Relaxed structures: Fm-3m CdF2(110) on P212121 BaSiO3(001)

5 cells of CdF2(110) on 4 of BaSiO3(001), with [001] along [010]; the film is strained by +3.7% and −3.9% in the plane and +0.7% along its normal. The learned potential PET-MAD placed the film on the substrate, for up to three pairs of terminations. DFT then relaxed up to 6 Å on each side of the interface, with the rest of the substrate held and the rest of the film rigid, and the same atoms of each slab alone.

The interface (24 Ba, 50 Cd, 100 F, 72 O and 24 Si atoms), relaxed in r2SCAN+rVV10:
270
Lattice="0 5.5765 0 -18.2777 0 0 0 0 50.4" pbc="T T F"
O -14.805 2.272 7.268
O -10.235 2.272 7.268
O -5.666 2.272 7.268
O -1.097 2.272 7.268
Ba -17.02 3.793 7.558
Ba -12.45 3.793 7.558
Ba -7.881 3.793 7.558
Ba -3.311 3.793 7.558
O -14.811 5.154 8.055
O -10.241 5.154 8.055
O -5.672 5.154 8.055
O -1.102 5.154 8.055
Si -14.507 1.128 8.324
Si -9.937 1.128 8.324
Si -5.368 1.128 8.324
Si -0.798 1.128 8.324
O -17.437 1.173 8.705
O -12.868 1.173 8.705
O -8.299 1.173 8.705
O -3.729 1.173 8.705
O -15.151 1.515 9.834
O -10.582 1.515 9.834
O -6.013 1.515 9.834
O -1.443 1.515 9.834
Si -16.775 1.656 10.153
Si -12.206 1.656 10.153
Si -7.636 1.656 10.153
Si -3.067 1.656 10.153
O -17.072 3.227 10.342
O -12.503 3.227 10.342
O -7.934 3.227 10.342
O -3.364 3.227 10.342
Ba -14.733 4.535 11.008
Ba -10.164 4.535 11.008
Ba -5.594 4.535 11.008
Ba -1.025 4.535 11.008
O -17.119 0.664 11.357
O -12.549 0.664 11.357
O -7.98 0.664 11.357
O -3.41 0.664 11.357
O -14.866 3.43 13.392
O -10.297 3.43 13.392
O -5.727 3.43 13.392
O -1.158 3.43 13.392
Ba -17.224 1.756 13.715
Ba -12.654 1.756 13.715
Ba -8.085 1.756 13.715
Ba -3.515 1.756 13.715
O -14.879 0.448 14.302
O -10.31 0.448 14.302
O -5.741 0.448 14.302
O -1.171 0.448 14.302
Si -15.179 4.471 14.566
Si -10.61 4.471 14.566
Si -6.04 4.471 14.566
Si -1.471 4.471 14.566
O -16.802 4.358 14.934
O -12.232 4.358 14.934
O -7.663 4.358 14.934
O -3.093 4.358 14.934
O -14.517 4.007 16.024
O -9.948 4.007 16.024
O -5.378 4.007 16.024
O -0.809 4.007 16.024
Si -17.464 3.893 16.392
Si -12.895 3.893 16.392
Si -8.325 3.893 16.392
Si -3.756 3.893 16.392
O -17.164 2.341 16.656
O -12.595 2.341 16.656
O -8.025 2.341 16.656
O -3.456 2.341 16.656
Ba -14.939 1.032 17.243
Ba -10.37 1.032 17.243
Ba -5.8 1.032 17.243
Ba -1.231 1.032 17.243
O -17.151 4.935 17.566
O -12.582 4.935 17.566
O -8.012 4.935 17.566
O -3.443 4.935 17.566
O -10.21 2.129 19.56
O -1.085 2.103 19.607
O -5.646 2.179 19.57
O -14.827 2.018 19.797
Ba -7.882 3.823 19.885
Ba -3.305 3.813 19.885
Ba -17.001 3.804 19.971
Ba -12.481 3.792 19.985
O -5.662 5.139 20.382
O -10.258 5.144 20.576
O -1.076 5.099 20.575
Si -5.337 1.092 20.7
O -14.775 5.017 20.734
Si -9.899 1.117 20.757
Si -0.786 1.081 20.801
Si -14.519 0.999 20.996
O -8.266 1.17 21.099
O -3.715 1.162 21.071
O -17.447 1.219 21.184
O -12.895 1.138 21.357
O -5.973 1.531 22.172
O -1.492 1.571 22.233
O -10.507 1.73 22.172
O -15.235 1.393 22.483
Si -7.582 1.7 22.517
Si -3.117 1.707 22.524
Si -16.874 1.725 22.664
Si -12.093 1.75 22.666
O -7.862 3.264 22.699
O -3.417 3.27 22.686
O -17.026 3.318 22.759
O -12.486 3.291 22.847
Ba -1.109 4.426 23.449
Ba -5.598 4.478 23.429
Ba -10.054 4.46 23.468
O -7.892 0.702 23.733
O -3.524 0.714 23.715
O -17.516 0.833 23.824
Ba -14.701 4.346 23.754
O -12.148 0.749 23.91
F -9.555 2.763 25.601
F -5.685 2.783 25.565
F -1.798 2.765 25.559
F -5.673 0.032 25.799
Cd -18.23 1.376 25.806
Cd -7.626 1.382 25.779
Cd -3.73 1.394 25.758
F -16.396 2.799 25.769
F -13.21 2.782 25.82
F -9.545 5.542 25.842
F -1.777 5.54 25.79
Cd -11.394 1.347 25.865
F -16.345 5.428 25.942
F -13.305 5.407 25.992
Cd -14.819 1.372 26.265
F -7.543 2.771 27.585
F -3.805 2.795 27.561
Cd -9.385 4.146 27.635
Cd -5.675 4.162 27.576
Cd -1.964 4.17 27.607
F -3.795 0.019 27.652
F -0.117 0.038 27.739
F -11.202 2.736 27.705
F -0.153 2.767 27.662
F -7.549 5.572 27.672
F -11.236 0.003 27.764
Cd -12.998 4.144 27.822
Cd -16.643 4.162 27.792
F -14.827 2.803 27.966
F -14.829 5.554 28.043
F -5.672 2.748 29.541
Cd -7.498 1.346 29.6
Cd -3.849 1.35 29.595
F -9.307 2.761 29.596
F -2.046 2.765 29.582
F -9.325 5.503 29.62
F -5.671 5.496 29.585
F -2.029 5.502 29.614
Cd -11.135 1.356 29.664
Cd -0.227 1.364 29.652
F -16.704 2.768 29.688
F -12.951 2.756 29.695
F -16.703 5.533 29.729
F -12.95 5.532 29.729
Cd -14.83 1.37 29.784
F -14.819 2.744 31.565
F -11.163 2.744 31.565
F -7.508 2.744 31.565
F -3.852 2.744 31.565
F -0.196 2.744 31.565
Cd -16.646 4.153 31.564
Cd -12.99 4.153 31.564
Cd -9.335 4.153 31.564
Cd -5.679 4.153 31.564
Cd -2.024 4.153 31.564
F -14.818 5.561 31.565
F -11.163 5.561 31.565
F -7.507 5.561 31.565
F -3.852 5.561 31.565
F -0.196 5.561 31.565
Cd -14.818 1.365 33.479
Cd -11.163 1.365 33.479
Cd -7.507 1.365 33.479
Cd -3.852 1.365 33.479
Cd -0.196 1.365 33.479
F -16.646 2.773 33.479
F -12.991 2.773 33.479
F -9.335 2.773 33.479
F -5.679 2.773 33.479
F -2.024 2.773 33.479
F -16.646 5.532 33.48
F -12.991 5.532 33.48
F -9.335 5.532 33.48
F -5.68 5.532 33.48
F -2.024 5.532 33.48
F -14.819 2.744 35.394
F -11.163 2.744 35.394
F -7.508 2.744 35.394
F -3.852 2.744 35.394
F -0.196 2.744 35.394
Cd -16.646 4.153 35.394
Cd -12.99 4.153 35.394
Cd -9.335 4.153 35.394
Cd -5.679 4.153 35.394
Cd -2.024 4.153 35.394
F -14.818 5.561 35.394
F -11.163 5.561 35.394
F -7.507 5.561 35.394
F -3.852 5.561 35.394
F -0.196 5.561 35.394
Cd -14.818 1.365 37.309
Cd -11.163 1.365 37.309
Cd -7.507 1.365 37.309
Cd -3.852 1.365 37.309
Cd -0.196 1.365 37.309
F -16.646 2.773 37.309
F -12.991 2.773 37.309
F -9.335 2.773 37.309
F -5.679 2.773 37.309
F -2.024 2.773 37.309
F -16.646 5.532 37.309
F -12.991 5.532 37.309
F -9.335 5.532 37.309
F -5.68 5.532 37.309
F -2.024 5.532 37.309
F -14.818 2.741 39.227
F -11.162 2.741 39.227
F -7.507 2.741 39.227
F -3.851 2.741 39.227
F -0.196 2.741 39.227
Cd -16.645 4.153 39.195
Cd -12.989 4.153 39.195
Cd -9.334 4.153 39.195
Cd -5.678 4.153 39.195
Cd -2.023 4.153 39.195
F -14.817 5.562 39.227
F -11.161 5.562 39.227
F -7.506 5.562 39.227
F -3.85 5.562 39.227
F -0.194 5.562 39.227
F -16.643 2.745 41.107
F -12.988 2.745 41.107
F -9.332 2.745 41.107
F -5.677 2.745 41.107
F -2.021 2.745 41.107
F -16.646 5.559 41.105
F -12.991 5.559 41.105
F -9.335 5.559 41.105
F -5.68 5.559 41.105
F -2.024 5.559 41.105
Cd -14.817 1.365 41.26
Cd -11.161 1.365 41.26
Cd -7.506 1.365 41.26
Cd -3.85 1.365 41.26
Cd -0.195 1.365 41.26
Cd -16.644 4.153 42.894
Cd -12.989 4.153 42.894
Cd -9.333 4.153 42.894
Cd -5.678 4.153 42.894
Cd -2.022 4.153 42.894
F -14.816 2.836 43.106
F -11.161 2.836 43.106
F -7.505 2.836 43.106
F -3.85 2.836 43.106
F -0.194 2.836 43.106
F -14.819 5.475 43.11
F -11.163 5.475 43.11
F -7.508 5.475 43.11
F -3.852 5.475 43.11
F -0.197 5.475 43.11

The strained slab of Fm-3m CdF2(110) alone (50 Cd and 100 F atoms), relaxed in r2SCAN+rVV10:
150
Lattice="0 5.5765 0 -18.2777 0 0 0 0 30.72" pbc="T T F"
F -16.647 0.061 6.702
F -12.991 0.061 6.702
F -9.336 0.061 6.703
F -5.68 0.062 6.703
F -2.025 0.061 6.703
F -16.648 2.695 6.702
F -12.992 2.695 6.703
F -9.336 2.695 6.703
F -5.681 2.694 6.703
F -2.026 2.695 6.703
Cd -14.82 1.377 6.912
Cd -11.164 1.377 6.912
Cd -7.508 1.378 6.912
Cd -3.853 1.377 6.912
Cd -0.197 1.377 6.912
Cd -16.647 4.165 8.562
Cd -12.992 4.165 8.563
Cd -9.336 4.166 8.563
Cd -5.68 4.165 8.563
Cd -2.025 4.165 8.563
F -14.82 2.782 8.69
F -11.163 2.783 8.69
F -7.508 2.783 8.69
F -3.853 2.782 8.69
F -0.197 2.783 8.69
F -14.819 5.548 8.69
F -11.164 5.548 8.69
F -7.508 5.548 8.69
F -3.852 5.548 8.69
F -0.198 5.548 8.69
Cd -14.82 1.376 10.607
Cd -11.164 1.377 10.607
Cd -7.508 1.377 10.607
Cd -3.853 1.376 10.607
Cd -0.197 1.377 10.607
F -16.648 2.788 10.565
F -12.992 2.788 10.565
F -9.337 2.787 10.564
F -5.681 2.787 10.565
F -2.025 2.787 10.565
F -16.647 5.542 10.565
F -12.992 5.542 10.565
F -9.336 5.542 10.565
F -5.681 5.542 10.565
F -2.025 5.542 10.565
F -14.82 2.756 12.488
F -11.164 2.756 12.488
F -7.509 2.756 12.488
F -3.853 2.756 12.488
F -0.198 2.756 12.488
Cd -16.647 4.165 12.488
Cd -12.992 4.165 12.488
Cd -9.336 4.165 12.488
Cd -5.68 4.165 12.488
Cd -2.025 4.165 12.488
F -14.82 5.573 12.488
F -11.164 5.573 12.488
F -7.508 5.573 12.488
F -3.853 5.573 12.488
F -0.197 5.573 12.488
Cd -14.819 1.376 14.403
Cd -11.164 1.376 14.403
Cd -7.508 1.376 14.403
Cd -3.853 1.376 14.403
Cd -0.197 1.376 14.403
F -16.647 2.784 14.403
F -12.992 2.784 14.403
F -9.336 2.784 14.403
F -5.681 2.784 14.403
F -2.025 2.784 14.403
F -16.647 5.544 14.403
F -12.992 5.544 14.403
F -9.336 5.544 14.403
F -5.681 5.544 14.403
F -2.025 5.544 14.403
F -14.82 2.756 16.318
F -11.164 2.756 16.318
F -7.509 2.756 16.318
F -3.853 2.756 16.318
F -0.198 2.756 16.318
Cd -16.647 4.165 16.317
Cd -12.992 4.165 16.317
Cd -9.336 4.165 16.317
Cd -5.68 4.165 16.317
Cd -2.025 4.165 16.317
F -14.82 5.573 16.318
F -11.164 5.573 16.318
F -7.508 5.573 16.318
F -3.853 5.573 16.318
F -0.197 5.573 16.318
Cd -14.819 1.376 18.232
Cd -11.164 1.376 18.232
Cd -7.508 1.376 18.232
Cd -3.853 1.376 18.232
Cd -0.197 1.376 18.232
F -16.647 2.784 18.233
F -12.992 2.784 18.233
F -9.336 2.784 18.233
F -5.681 2.784 18.233
F -2.025 2.784 18.233
F -16.647 5.544 18.233
F -12.992 5.544 18.233
F -9.336 5.544 18.233
F -5.681 5.544 18.233
F -2.025 5.544 18.233
Cd -16.646 4.164 20.119
Cd -12.991 4.164 20.119
Cd -9.335 4.164 20.119
Cd -5.679 4.164 20.119
Cd -2.024 4.164 20.119
F -14.818 5.573 20.15
F -11.162 5.573 20.15
F -7.507 5.573 20.15
F -3.851 5.573 20.15
F -0.196 5.573 20.15
F -14.819 2.753 20.15
F -11.163 2.753 20.15
F -7.508 2.753 20.15
F -3.852 2.753 20.15
F -0.197 2.753 20.15
F -16.644 2.757 22.03
F -12.989 2.757 22.03
F -9.333 2.757 22.03
F -5.678 2.757 22.03
F -2.022 2.757 22.03
F -16.648 5.571 22.028
F -12.992 5.571 22.028
F -9.336 5.571 22.028
F -5.681 5.571 22.028
F -2.025 5.571 22.028
Cd -14.818 1.377 22.183
Cd -11.163 1.377 22.183
Cd -7.507 1.377 22.183
Cd -3.851 1.377 22.183
Cd -0.196 1.377 22.183
Cd -16.645 4.165 23.817
Cd -12.99 4.165 23.817
Cd -9.334 4.165 23.817
Cd -5.679 4.165 23.817
Cd -2.023 4.165 23.817
F -14.818 2.847 24.029
F -11.162 2.847 24.029
F -7.506 2.847 24.029
F -3.851 2.847 24.029
F -0.195 2.847 24.029
F -14.82 5.487 24.034
F -11.164 5.487 24.034
F -7.509 5.487 24.034
F -3.853 5.487 24.034
F -0.198 5.487 24.034
